Relaxed crystal structures

Cd31Be8NbTe40 (P1), relaxed in r2SCAN+rVV10:
{"group": "P1", "cell": {"a": 14.084, "b": 16.176, "c": 16.135, "alpha": 76.14, "beta": 115.88, "gamma": 64.37}, "sites": [["Nb", "1a", 0.7936, 0.0682, 0.4428], ["Cd", "1a", 0.8996, 0.2814, 0.4711], ["Cd", "1a", 0.2109, 0.1953, 0.8057], ["Cd", "1a", 0.1001, 0.9694, 0.779], ["Cd", "1a", 0.2921, 0.177, 0.572], ["Cd", "1a", 0.3993, 0.403, 0.5958], ["Cd", "1a", 0.7098, 0.3212, 0.929], ["Cd", "1a", 0.6041, 0.0937, 0.905], ["Cd", "1a", 0.7913, 0.3041, 0.6962], ["Cd", "1a", 0.8985, 0.5305, 0.7201], ["Cd", "1a", 0.2081, 0.4489, 0.0524], ["Cd", "1a", 0.1032, 0.2199, 0.0317], ["Cd", "1a", 0.2931, 0.4256, 0.8233], ["Cd", "1a", 0.3972, 0.6565, 0.8438], ["Cd", "1a", 0.7085, 0.5723, 0.1779], ["Cd", "1a", 0.602, 0.3464, 0.1526], ["Cd", "1a", 0.7918, 0.5533, 0.947], ["Cd", "1a", 0.8964, 0.7819, 0.9687], ["Cd", "1a", 0.2032, 0.702, 0.3017], ["Cd", "1a", 0.1013, 0.4708, 0.2802], ["Cd", "1a", 0.2907, 0.6794, 0.0714], ["Cd", "1a", 0.3971, 0.9062, 0.0942], ["Cd", "1a", 0.7103, 0.8246, 0.4277], ["Cd", "1a", 0.6012, 0.5976, 0.4049], ["Cd", "1a", 0.7907, 0.8036, 0.197], ["Cd", "1a", 0.8991, 0.0288, 0.2242], ["Cd", "1a", 0.2049, 0.9453, 0.5511], ["Cd", "1a", 0.1087, 0.7111, 0.5344], ["Cd", "1a", 0.2917, 0.9292, 0.3216], ["Cd", "1a", 0.4035, 0.1549, 0.345], ["Cd", "1a", 0.7123, 0.0704, 0.6747], ["Cd", "1a", 0.6011, 0.8455, 0.6543], ["Be", "1a", -0.0012, 0.0013, -0.0009], ["Be", "1a", 0.5035, 0.1242, 0.1279], ["Be", "1a", 0.0018, 0.2496, 0.2514], ["Be", "1a", 0.4911, 0.3842, 0.3726], ["Be", "1a", 0.0002, 0.4992, 0.5005], ["Be", "1a", 0.5008, 0.6243, 0.6257], ["Be", "1a", 0.0011, 0.7484, 0.7495], ["Be", "1a", 0.4995, 0.875, 0.8747], ["Te", "1a", 0.0012, 0.1865, 0.6889], ["Te", "1a", 0.3198, 0.117, 0.0258], ["Te", "1a", 0.9119, 0.9394, 0.6614], ["Te", "1a", 0.6723, 0.2872, 0.3625], ["Te", "1a", 0.0877, 0.1679, 0.4413], ["Te", "1a", 0.5013, 0.3112, 0.8137], ["Te", "1a", 0.8195, 0.2409, 0.1493], ["Te", "1a", 0.4127, 0.0647, 0.7952], ["Te", "1a", 0.1828, 0.3963, 0.4931], ["Te", "1a", 0.5879, 0.2947, 0.5649], ["Te", "1a", 0.0006, 0.4376, 0.9381], ["Te", "1a", 0.3155, 0.3695, 0.2719], ["Te", "1a", 0.9128, 0.1909, 0.9196], ["Te", "1a", 0.6833, 0.5227, 0.6179], ["Te", "1a", 0.0882, 0.4182, 0.6912], ["Te", "1a", 0.499, 0.5638, 0.0618], ["Te", "1a", 0.816, 0.4935, 0.3973], ["Te", "1a", 0.4129, 0.3149, 0.046], ["Te", "1a", 0.1853, 0.6441, 0.745], ["Te", "1a", 0.5882, 0.544, 0.8161], ["Te", "1a", -0.0018, 0.6886, 0.1868], ["Te", "1a", 0.3202, 0.6144, 0.5235], ["Te", "1a", 0.9122, 0.4401, 0.1701], ["Te", "1a", 0.6822, 0.7726, 0.8672], ["Te", "1a", 0.0864, 0.6714, 0.9392], ["Te", "1a", 0.5007, 0.8147, 0.3128], ["Te", "1a", 0.8167, 0.7425, 0.6472], ["Te", "1a", 0.4065, 0.5723, 0.2933], ["Te", "1a", 0.1815, 0.8987, 0.9916], ["Te", "1a", 0.5868, 0.7949, 0.0651], ["Te", "1a", -0.0017, 0.9304, 0.4422], ["Te", "1a", 0.3158, 0.8682, 0.7715], ["Te", "1a", 0.9127, 0.6887, 0.4202], ["Te", "1a", 0.6832, 0.0224, 0.1173], ["Te", "1a", 0.0852, 0.9229, 0.1896], ["Te", "1a", 0.5006, 0.0626, 0.5622], ["Te", "1a", 0.8168, 0.9937, 0.8943], ["Te", "1a", 0.4109, 0.815, 0.5444], ["Te", "1a", 0.186, 0.1476, 0.2447], ["Te", "1a", 0.6016, 0.0447, 0.322]]}

Cd31Be8RuTe40 (P1), relaxed in r2SCAN+rVV10:
{"group": "P1", "cell": {"a": 14.106, "b": 16.141, "c": 16.139, "alpha": 76.33, "beta": 115.92, "gamma": 64.09}, "sites": [["Ru", "1a", 0.7909, 0.0527, 0.4481], ["Cd", "1a", 0.8961, 0.2792, 0.469], ["Cd", "1a", 0.2088, 0.1965, 0.804], ["Cd", "1a", 0.0995, 0.9698, 0.779], ["Cd", "1a", 0.2916, 0.1778, 0.5722], ["Cd", "1a", 0.3965, 0.4064, 0.5945], ["Cd", "1a", 0.709, 0.3214, 0.9288], ["Cd", "1a", 0.6035, 0.0939, 0.905], ["Cd", "1a", 0.7915, 0.3031, 0.6971], ["Cd", "1a", 0.8967, 0.531, 0.7192], ["Cd", "1a", 0.2087, 0.4477, 0.0524], ["Cd", "1a", 0.1029, 0.2197, 0.0309], ["Cd", "1a", 0.2913, 0.4281, 0.8217], ["Cd", "1a", 0.3975, 0.6549, 0.8454], ["Cd", "1a", 0.7083, 0.5716, 0.1781], ["Cd", "1a", 0.606, 0.3415, 0.1595], ["Cd", "1a", 0.7914, 0.5528, 0.9468], ["Cd", "1a", 0.897, 0.7806, 0.9689], ["Cd", "1a", 0.21, 0.6954, 0.303], ["Cd", "1a", 0.1025, 0.4694, 0.2804], ["Cd", "1a", 0.2918, 0.6779, 0.0719], ["Cd", "1a", 0.3971, 0.9059, 0.0942], ["Cd", "1a", 0.7083, 0.8246, 0.4278], ["Cd", "1a", 0.6023, 0.5958, 0.4054], ["Cd", "1a", 0.7916, 0.8025, 0.197], ["Cd", "1a", 0.8985, 0.0293, 0.2219], ["Cd", "1a", 0.2055, 0.947, 0.5524], ["Cd", "1a", 0.0993, 0.7226, 0.5285], ["Cd", "1a", 0.2912, 0.9282, 0.3218], ["Cd", "1a", 0.4006, 0.1546, 0.3449], ["Cd", "1a", 0.709, 0.0722, 0.6756], ["Cd", "1a", 0.6006, 0.8452, 0.6549], ["Be", "1a", -0.0001, 0, 0.0002], ["Be", "1a", 0.5019, 0.1251, 0.1259], ["Be", "1a", 0.0012, 0.2494, 0.2507], ["Be", "1a", 0.5013, 0.3735, 0.3756], ["Be", "1a", -0.0005, 0.4996, 0.5001], ["Be", "1a", 0.499, 0.6253, 0.6249], ["Be", "1a", -0.0013, 0.7509, 0.7484], ["Be", "1a", 0.4993, 0.875, 0.8748], ["Te", "1a", -0.0001, 0.1873, 0.6876], ["Te", "1a", 0.3187, 0.1174, 0.024], ["Te", "1a", 0.9096, 0.9422, 0.6619], ["Te", "1a", 0.686, 0.2632, 0.3722], ["Te", "1a", 0.0876, 0.1694, 0.4406], ["Te", "1a", 0.5003, 0.3122, 0.8128], ["Te", "1a", 0.8189, 0.2413, 0.1488], ["Te", "1a", 0.4123, 0.0651, 0.7951], ["Te", "1a", 0.1824, 0.3975, 0.4926], ["Te", "1a", 0.5869, 0.2954, 0.5653], ["Te", "1a", 0.0002, 0.4378, 0.9375], ["Te", "1a", 0.3171, 0.3679, 0.2721], ["Te", "1a", 0.9129, 0.1901, 0.9202], ["Te", "1a", 0.6819, 0.5229, 0.6175], ["Te", "1a", 0.0873, 0.4196, 0.6904], ["Te", "1a", 0.5012, 0.5604, 0.0639], ["Te", "1a", 0.8169, 0.4915, 0.3977], ["Te", "1a", 0.4133, 0.3155, 0.0449], ["Te", "1a", 0.182, 0.6479, 0.7418], ["Te", "1a", 0.5872, 0.5445, 0.8155], ["Te", "1a", 0.0001, 0.6874, 0.1871], ["Te", "1a", 0.3151, 0.6191, 0.5216], ["Te", "1a", 0.9124, 0.44, 0.1698], ["Te", "1a", 0.6822, 0.7724, 0.8675], ["Te", "1a", 0.0868, 0.6711, 0.9389], ["Te", "1a", 0.5004, 0.8139, 0.3126], ["Te", "1a", 0.8157, 0.7434, 0.6469], ["Te", "1a", 0.4145, 0.5639, 0.2951], ["Te", "1a", 0.1825, 0.8975, 0.9924], ["Te", "1a", 0.5874, 0.7945, 0.0652], ["Te", "1a", -0.0095, 0.9427, 0.4389], ["Te", "1a", 0.3162, 0.8674, 0.7726], ["Te", "1a", 0.9113, 0.6904, 0.4195], ["Te", "1a", 0.6837, 0.022, 0.1175], ["Te", "1a", 0.0876, 0.919, 0.191], ["Te", "1a", 0.4999, 0.0626, 0.5622], ["Te", "1a", 0.8174, 0.9928, 0.8956], ["Te", "1a", 0.4101, 0.8158, 0.5443], ["Te", "1a", 0.1846, 0.1471, 0.2435], ["Te", "1a", 0.5954, 0.0466, 0.3182]]}

AgCd32Be7Te40 (I-4), relaxed in r2SCAN+rVV10:
{"group": "I-4", "cell": {"a": 14.185, "c": 25.391}, "sites": [["Ag", "2a", 0, 0, 0], ["Cd", "8g", 0.0915, 0.3015, 0.2485], ["Cd", "8g", 0.0928, 0.8032, 0.6255], ["Cd", "8g", 0.0942, 0.3019, 0.7505], ["Cd", "8g", 0.0936, 0.8029, 0.3748], ["Cd", "8g", 0.0953, 0.8008, 0.8743], ["Cd", "8g", 0.0956, 0.3116, 0.9996], ["Cd", "8g", 0.0992, 0.3013, 0.4998], ["Cd", "8g", 0.0996, 0.8, 0.1262], ["Be", "2b", 0, 0, 0.5], ["Be", "4e", 0, 0, 0.2489], ["Be", "4f", 0, 0.5, 0.1252], ["Be", "4f", 0, 0.5, 0.6257], ["Te", "8g", 0.0412, 0.6371, 0.5708], ["Te", "8g", 0.0458, 0.1347, 0.1933], ["Te", "8g", 0.0483, 0.1348, 0.4448], ["Te", "8g", 0.0482, 0.6341, 0.819], ["Te", "8g", 0.0483, 0.6347, 0.0703], ["Te", "8g", 0.0477, 0.635, 0.3197], ["Te", "8g", 0.0485, 0.1342, 0.6957], ["Te", "8g", 0.0532, 0.1511, 0.9407], ["Te", "8g", 0.2465, 0.2469, 0.3105], ["Te", "8g", 0.2474, 0.252, 0.063]]}

Cd31Be8IrTe40 (P1), relaxed in r2SCAN+rVV10:
{"group": "P1", "cell": {"a": 14.111, "b": 16.133, "c": 16.135, "alpha": 76.37, "beta": 115.99, "gamma": 64.01}, "sites": [["Ir", "1a", 0.7914, 0.0518, 0.4475], ["Cd", "1a", 0.8956, 0.2783, 0.4695], ["Cd", "1a", 0.2106, 0.196, 0.8066], ["Cd", "1a", 0.097, 0.971, 0.7764], ["Cd", "1a", 0.2909, 0.1778, 0.5726], ["Cd", "1a", 0.3958, 0.4074, 0.5937], ["Cd", "1a", 0.7092, 0.3213, 0.9285], ["Cd", "1a", 0.6031, 0.0943, 0.9051], ["Cd", "1a", 0.7913, 0.3031, 0.6968], ["Cd", "1a", 0.8961, 0.5315, 0.7185], ["Cd", "1a", 0.2074, 0.4499, 0.0506], ["Cd", "1a", 0.1031, 0.22, 0.0312], ["Cd", "1a", 0.2913, 0.4286, 0.8215], ["Cd", "1a", 0.3982, 0.6542, 0.8462], ["Cd", "1a", 0.709, 0.5712, 0.1785], ["Cd", "1a", 0.6084, 0.3393, 0.1611], ["Cd", "1a", 0.7913, 0.5528, 0.9466], ["Cd", "1a", 0.8963, 0.7811, 0.9682], ["Cd", "1a", 0.212, 0.6938, 0.3024], ["Cd", "1a", 0.103, 0.469, 0.2803], ["Cd", "1a", 0.2921, 0.6775, 0.0714], ["Cd", "1a", 0.3964, 0.9058, 0.0934], ["Cd", "1a", 0.7077, 0.8251, 0.4262], ["Cd", "1a", 0.6028, 0.5953, 0.4054], ["Cd", "1a", 0.7922, 0.8026, 0.1969], ["Cd", "1a", 0.9006, 0.0282, 0.2235], ["Cd", "1a", 0.2038, 0.9472, 0.5528], ["Cd", "1a", 0.098, 0.7238, 0.5278], ["Cd", "1a", 0.2911, 0.928, 0.3214], ["Cd", "1a", 0.4017, 0.1541, 0.3453], ["Cd", "1a", 0.7086, 0.0718, 0.6756], ["Cd", "1a", 0.5991, 0.8458, 0.6538], ["Be", "1a", 0, -0.0001, 0], ["Be", "1a", 0.5046, 0.1251, 0.128], ["Be", "1a", 0.0019, 0.2491, 0.2511], ["Be", "1a", 0.503, 0.3703, 0.3762], ["Be", "1a", 0, 0.499, 0.5003], ["Be", "1a", 0.4981, 0.6259, 0.6243], ["Be", "1a", -0.004, 0.7535, 0.7446], ["Be", "1a", 0.4994, 0.8748, 0.8751], ["Te", "1a", 0.0011, 0.1875, 0.6888], ["Te", "1a", 0.3215, 0.1164, 0.0273], ["Te", "1a", 0.9039, 0.9468, 0.6557], ["Te", "1a", 0.6904, 0.2572, 0.3747], ["Te", "1a", 0.0874, 0.1693, 0.4408], ["Te", "1a", 0.5, 0.3127, 0.8123], ["Te", "1a", 0.8199, 0.2408, 0.1486], ["Te", "1a", 0.4123, 0.065, 0.7957], ["Te", "1a", 0.1826, 0.3974, 0.4925], ["Te", "1a", 0.5867, 0.2952, 0.5651], ["Te", "1a", 0.0001, 0.4383, 0.937], ["Te", "1a", 0.3168, 0.368, 0.2709], ["Te", "1a", 0.9135, 0.19, 0.9203], ["Te", "1a", 0.6812, 0.5232, 0.6171], ["Te", "1a", 0.0876, 0.4194, 0.6908], ["Te", "1a", 0.5027, 0.5588, 0.065], ["Te", "1a", 0.8176, 0.4907, 0.3981], ["Te", "1a", 0.4136, 0.3159, 0.0451], ["Te", "1a", 0.1815, 0.6486, 0.7412], ["Te", "1a", 0.587, 0.5446, 0.8151], ["Te", "1a", 0.0005, 0.6872, 0.1867], ["Te", "1a", 0.3136, 0.6205, 0.5203], ["Te", "1a", 0.9128, 0.4398, 0.1698], ["Te", "1a", 0.6818, 0.7727, 0.8669], ["Te", "1a", 0.0847, 0.6739, 0.9359], ["Te", "1a", 0.5, 0.8137, 0.312], ["Te", "1a", 0.8141, 0.7443, 0.6454], ["Te", "1a", 0.4173, 0.561, 0.2953], ["Te", "1a", 0.1815, 0.8977, 0.9908], ["Te", "1a", 0.5879, 0.7942, 0.0655], ["Te", "1a", -0.0137, 0.9453, 0.4384], ["Te", "1a", 0.3163, 0.867, 0.7733], ["Te", "1a", 0.9117, 0.69, 0.4194], ["Te", "1a", 0.6846, 0.022, 0.1181], ["Te", "1a", 0.0883, 0.9181, 0.1909], ["Te", "1a", 0.4987, 0.0633, 0.562], ["Te", "1a", 0.8169, 0.9933, 0.8955], ["Te", "1a", 0.4081, 0.8167, 0.5437], ["Te", "1a", 0.1855, 0.1467, 0.2439], ["Te", "1a", 0.6001, 0.0458, 0.3221]]}

Cd31Be8RhTe40 (P1), relaxed in r2SCAN+rVV10:
{"group": "P1", "cell": {"a": 14.108, "b": 16.134, "c": 16.136, "alpha": 76.36, "beta": 115.97, "gamma": 64.03}, "sites": [["Rh", "1a", 0.7915, 0.0521, 0.4479], ["Cd", "1a", 0.8956, 0.2788, 0.4695], ["Cd", "1a", 0.2102, 0.1962, 0.8061], ["Cd", "1a", 0.0975, 0.9707, 0.7772], ["Cd", "1a", 0.2911, 0.1779, 0.5727], ["Cd", "1a", 0.396, 0.4073, 0.594], ["Cd", "1a", 0.7092, 0.3214, 0.9287], ["Cd", "1a", 0.6031, 0.0944, 0.9051], ["Cd", "1a", 0.7914, 0.3032, 0.697], ["Cd", "1a", 0.8962, 0.5314, 0.7189], ["Cd", "1a", 0.208, 0.4492, 0.0513], ["Cd", "1a", 0.1032, 0.2199, 0.0314], ["Cd", "1a", 0.2913, 0.4285, 0.8218], ["Cd", "1a", 0.3981, 0.6543, 0.8463], ["Cd", "1a", 0.7089, 0.5713, 0.1786], ["Cd", "1a", 0.6081, 0.3396, 0.1611], ["Cd", "1a", 0.7914, 0.5529, 0.9469], ["Cd", "1a", 0.8964, 0.7812, 0.9685], ["Cd", "1a", 0.2112, 0.6945, 0.3027], ["Cd", "1a", 0.103, 0.4692, 0.2805], ["Cd", "1a", 0.2921, 0.6776, 0.0717], ["Cd", "1a", 0.3966, 0.9058, 0.0938], ["Cd", "1a", 0.7077, 0.8252, 0.4267], ["Cd", "1a", 0.6028, 0.5954, 0.4057], ["Cd", "1a", 0.792, 0.8027, 0.1971], ["Cd", "1a", 0.9003, 0.0283, 0.2235], ["Cd", "1a", 0.2039, 0.9473, 0.5528], ["Cd", "1a", 0.0983, 0.7238, 0.5283], ["Cd", "1a", 0.2911, 0.9282, 0.3217], ["Cd", "1a", 0.4019, 0.1542, 0.3454], ["Cd", "1a", 0.709, 0.0718, 0.6758], ["Cd", "1a", 0.5995, 0.8458, 0.6542], ["Be", "1a", -0.0001, 0, 0.0001], ["Be", "1a", 0.504, 0.125, 0.1277], ["Be", "1a", 0.0019, 0.2492, 0.2513], ["Be", "1a", 0.5028, 0.3713, 0.3762], ["Be", "1a", 0, 0.4993, 0.5005], ["Be", "1a", 0.4981, 0.6259, 0.6247], ["Be", "1a", -0.0033, 0.753, 0.7459], ["Be", "1a", 0.4994, 0.8748, 0.8752], ["Te", "1a", 0.0009, 0.1875, 0.6887], ["Te", "1a", 0.3208, 0.1167, 0.0265], ["Te", "1a", 0.9055, 0.9454, 0.6578], ["Te", "1a", 0.6895, 0.2592, 0.3743], ["Te", "1a", 0.0875, 0.1694, 0.441], ["Te", "1a", 0.5, 0.3128, 0.8125], ["Te", "1a", 0.8198, 0.241, 0.1488], ["Te", "1a", 0.4123, 0.065, 0.7957], ["Te", "1a", 0.1826, 0.3975, 0.4927], ["Te", "1a", 0.5868, 0.2953, 0.5653], ["Te", "1a", 0.0002, 0.4382, 0.9374], ["Te", "1a", 0.317, 0.368, 0.2714], ["Te", "1a", 0.9134, 0.1901, 0.9204], ["Te", "1a", 0.6813, 0.5233, 0.6174], ["Te", "1a", 0.0876, 0.4196, 0.6909], ["Te", "1a", 0.5025, 0.559, 0.0651], ["Te", "1a", 0.8176, 0.491, 0.3982], ["Te", "1a", 0.4137, 0.3157, 0.0453], ["Te", "1a", 0.1817, 0.6484, 0.7416], ["Te", "1a", 0.5871, 0.5447, 0.8154], ["Te", "1a", 0.0003, 0.6874, 0.187], ["Te", "1a", 0.3138, 0.6204, 0.5208], ["Te", "1a", 0.9128, 0.4399, 0.17], ["Te", "1a", 0.6818, 0.7727, 0.8672], ["Te", "1a", 0.0853, 0.6731, 0.937], ["Te", "1a", 0.5002, 0.8138, 0.3124], ["Te", "1a", 0.8146, 0.7441, 0.646], ["Te", "1a", 0.4165, 0.562, 0.2954], ["Te", "1a", 0.1818, 0.8977, 0.9913], ["Te", "1a", 0.5879, 0.7942, 0.0657], ["Te", "1a", -0.0128, 0.945, 0.4383], ["Te", "1a", 0.3163, 0.8671, 0.7733], ["Te", "1a", 0.9117, 0.6902, 0.4197], ["Te", "1a", 0.6844, 0.0221, 0.1179], ["Te", "1a", 0.0882, 0.9185, 0.191], ["Te", "1a", 0.499, 0.0633, 0.5622], ["Te", "1a", 0.8169, 0.9933, 0.8956], ["Te", "1a", 0.4085, 0.8167, 0.544], ["Te", "1a", 0.1856, 0.1469, 0.2441], ["Te", "1a", 0.599, 0.046, 0.3211]]}

Cd31Be8TaTe40 (P1), relaxed in r2SCAN+rVV10:
{"group": "P1", "cell": {"a": 14.099, "b": 16.137, "c": 16.17, "alpha": 76.41, "beta": 115.89, "gamma": 64.07}, "sites": [["Ta", "1a", 0.8002, 0.0422, 0.4695], ["Cd", "1a", 0.8919, 0.2795, 0.4664], ["Cd", "1a", 0.2084, 0.1972, 0.8035], ["Cd", "1a", 0.1108, 0.9707, 0.7874], ["Cd", "1a", 0.2904, 0.1778, 0.5713], ["Cd", "1a", 0.3949, 0.4079, 0.5932], ["Cd", "1a", 0.7082, 0.322, 0.9281], ["Cd", "1a", 0.6023, 0.0944, 0.905], ["Cd", "1a", 0.7912, 0.3035, 0.6977], ["Cd", "1a", 0.8959, 0.5319, 0.7186], ["Cd", "1a", 0.2109, 0.4425, 0.0557], ["Cd", "1a", 0.1025, 0.2194, 0.0307], ["Cd", "1a", 0.2909, 0.4281, 0.8204], ["Cd", "1a", 0.3978, 0.6549, 0.8458], ["Cd", "1a", 0.7086, 0.5721, 0.1782], ["Cd", "1a", 0.6034, 0.3434, 0.1563], ["Cd", "1a", 0.7912, 0.5525, 0.9469], ["Cd", "1a", 0.8981, 0.7795, 0.9704], ["Cd", "1a", 0.2111, 0.6946, 0.3032], ["Cd", "1a", 0.102, 0.4693, 0.2807], ["Cd", "1a", 0.2924, 0.6767, 0.0728], ["Cd", "1a", 0.401, 0.9044, 0.098], ["Cd", "1a", 0.7084, 0.8278, 0.4273], ["Cd", "1a", 0.6032, 0.5956, 0.406], ["Cd", "1a", 0.7921, 0.8025, 0.1977], ["Cd", "1a", 0.8985, 0.0294, 0.2211], ["Cd", "1a", 0.2016, 0.9484, 0.551], ["Cd", "1a", 0.0981, 0.7238, 0.529], ["Cd", "1a", 0.2914, 0.9279, 0.3221], ["Cd", "1a", 0.4017, 0.1529, 0.3445], ["Cd", "1a", 0.7041, 0.0751, 0.6775], ["Cd", "1a", 0.6004, 0.8449, 0.6554], ["Be", "1a", 0.0005, -0.0004, 0.0011], ["Be", "1a", 0.5003, 0.1263, 0.1229], ["Be", "1a", 0.0006, 0.2497, 0.25], ["Be", "1a", 0.5021, 0.3723, 0.3753], ["Be", "1a", -0.001, 0.4997, 0.4997], ["Be", "1a", 0.4977, 0.6264, 0.6244], ["Be", "1a", 0.004, 0.7437, 0.7556], ["Be", "1a", 0.5, 0.8751, 0.8748], ["Te", "1a", -0.0019, 0.1898, 0.6857], ["Te", "1a", 0.318, 0.1173, 0.0232], ["Te", "1a", 0.9235, 0.9333, 0.6856], ["Te", "1a", 0.6847, 0.2612, 0.3687], ["Te", "1a", 0.086, 0.1701, 0.4393], ["Te", "1a", 0.5, 0.3125, 0.8114], ["Te", "1a", 0.818, 0.2419, 0.1473], ["Te", "1a", 0.4116, 0.0655, 0.794], ["Te", "1a", 0.1821, 0.3974, 0.4924], ["Te", "1a", 0.5864, 0.2964, 0.5645], ["Te", "1a", -0.0008, 0.4374, 0.9366], ["Te", "1a", 0.3176, 0.3664, 0.2736], ["Te", "1a", 0.9126, 0.1898, 0.92], ["Te", "1a", 0.6809, 0.5236, 0.6171], ["Te", "1a", 0.0862, 0.4203, 0.6895], ["Te", "1a", 0.5008, 0.5618, 0.0631], ["Te", "1a", 0.8169, 0.4909, 0.3973], ["Te", "1a", 0.412, 0.3159, 0.0427], ["Te", "1a", 0.1826, 0.6474, 0.7426], ["Te", "1a", 0.5865, 0.5451, 0.8146], ["Te", "1a", 0.0007, 0.6869, 0.1879], ["Te", "1a", 0.3132, 0.6208, 0.5208], ["Te", "1a", 0.9121, 0.4401, 0.1693], ["Te", "1a", 0.683, 0.772, 0.8677], ["Te", "1a", 0.0905, 0.6651, 0.9442], ["Te", "1a", 0.503, 0.8134, 0.3153], ["Te", "1a", 0.8162, 0.7439, 0.6473], ["Te", "1a", 0.4164, 0.5624, 0.2959], ["Te", "1a", 0.1864, 0.8955, 0.9972], ["Te", "1a", 0.5877, 0.7948, 0.065], ["Te", "1a", -0.0162, 0.9464, 0.4354], ["Te", "1a", 0.3173, 0.8674, 0.772], ["Te", "1a", 0.9112, 0.6905, 0.4196], ["Te", "1a", 0.6833, 0.0221, 0.1167], ["Te", "1a", 0.0887, 0.9182, 0.1912], ["Te", "1a", 0.4993, 0.0626, 0.5614], ["Te", "1a", 0.818, 0.9917, 0.8979], ["Te", "1a", 0.408, 0.8171, 0.5439], ["Te", "1a", 0.1846, 0.147, 0.243], ["Te", "1a", 0.5969, 0.0494, 0.3162]]}

Cd32Be7AuTe40 (I-4), relaxed in r2SCAN+rVV10:
{"group": "I-4", "cell": {"a": 14.2, "c": 25.32}, "sites": [["Cd", "8g", 0.0922, 0.3009, 0.2515], ["Cd", "8g", 0.0933, 0.8033, 0.1256], ["Cd", "8g", 0.0928, 0.8034, 0.8743], ["Cd", "8g", 0.0949, 0.3024, 0.7498], ["Cd", "8g", 0.0948, 0.801, 0.6246], ["Cd", "8g", 0.0966, 0.3139, 0.4994], ["Cd", "8g", 0.0989, 0.301, 0.0003], ["Cd", "8g", 0.0988, 0.8005, 0.3746], ["Be", "2a", 0, 0, 0], ["Be", "4e", 0, 0, 0.2517], ["Be", "4f", 0, 0.5, 0.1258], ["Be", "4f", 0, 0.5, 0.6257], ["Au", "2b", 0, 0, 0.5], ["Te", "8g", 0.041, 0.6374, 0.929], ["Te", "8g", 0.0462, 0.1345, 0.3073], ["Te", "8g", 0.0474, 0.6348, 0.6808], ["Te", "8g", 0.0482, 0.1342, 0.8039], ["Te", "8g", 0.0481, 0.1346, 0.0553], ["Te", "8g", 0.0478, 0.6354, 0.1806], ["Te", "8g", 0.0486, 0.6341, 0.4294], ["Te", "8g", 0.0536, 0.1514, 0.557], ["Te", "8g", 0.2471, 0.2476, 0.1889], ["Te", "8g", 0.2476, 0.7482, 0.0632]]}

Cd4BeTe5 (I-4), relaxed in r2SCANh:
{"group": "I-4", "cell": {"a": 10.025, "c": 6.377}, "sites": [["Cd", "8g", 0.1025, 0.2918, 0.4998], ["Be", "2a", 0, 0, 0], ["Te", "2c", 0, 0.5, 0.25], ["Te", "8g", 0.0876, 0.8172, 0.7796]]}
